Relaxed crystal structures

Ti3Nb (Pmmn), relaxed in r2SCAN:
{"group": "Pmmn", "origin": 2, "cell": {"a": 4.716, "b": 5.626, "c": 5.257}, "sites": [["Ti", "2a", 0.25, 0.25, 0.1435], ["Ti", "4e", 0.25, 0.0013, 0.6385], ["Nb", "2b", 0.25, 0.75, 0.1254]]}

Ti3Re (Immm), relaxed in r2SCAN:
{"group": "Immm", "cell": {"a": 3.164, "b": 4.491, "c": 9.124}, "sites": [["Ti", "2a", 0, 0, 0], ["Ti", "4j", 0.5, 0, 0.2761], ["Re", "2c", 0.5, 0.5, 0]]}

Ti3Nb (Fm-3m), relaxed in PBEsol:
{"group": "Fm-3m", "cell": {"a": 6.437}, "sites": [["Nb", "4a", 0, 0, 0], ["Ti", "4b", 0.5, 0.5, 0.5], ["Ti", "8c", 0.25, 0.25, 0.25]]}

MgTi3 (P63/mmc), relaxed in r2SCAN:
{"group": "P6_3/mmc", "cell": {"a": 5.948, "c": 4.868}, "sites": [["Ti", "6h", 0.8367, 0.6734, 0.25], ["Mg", "2c", "1/3", "2/3", 0.25]]}

MgTi3 (P63/mmc), relaxed in PBEsol:
{"group": "P6_3/mmc", "cell": {"a": 5.852, "c": 4.7}, "sites": [["Ti", "6h", 0.8352, 0.6704, 0.25], ["Mg", "2c", "1/3", "2/3", 0.25]]}

Ti3Ru (Immm), relaxed in r2SCAN:
{"group": "Immm", "cell": {"a": 3.1, "b": 4.484, "c": 9.02}, "sites": [["Ti", "2a", 0, 0, 0], ["Ti", "4j", 0.5, 0, 0.272], ["Ru", "2c", 0.5, 0.5, 0]]}

Ti3Ru (Fm-3m), relaxed in r2SCAN:
{"group": "Fm-3m", "cell": {"a": 6.313}, "sites": [["Ru", "4a", 0, 0, 0], ["Ti", "4b", 0.5, 0.5, 0.5], ["Ti", "8c", 0.25, 0.25, 0.25]]}
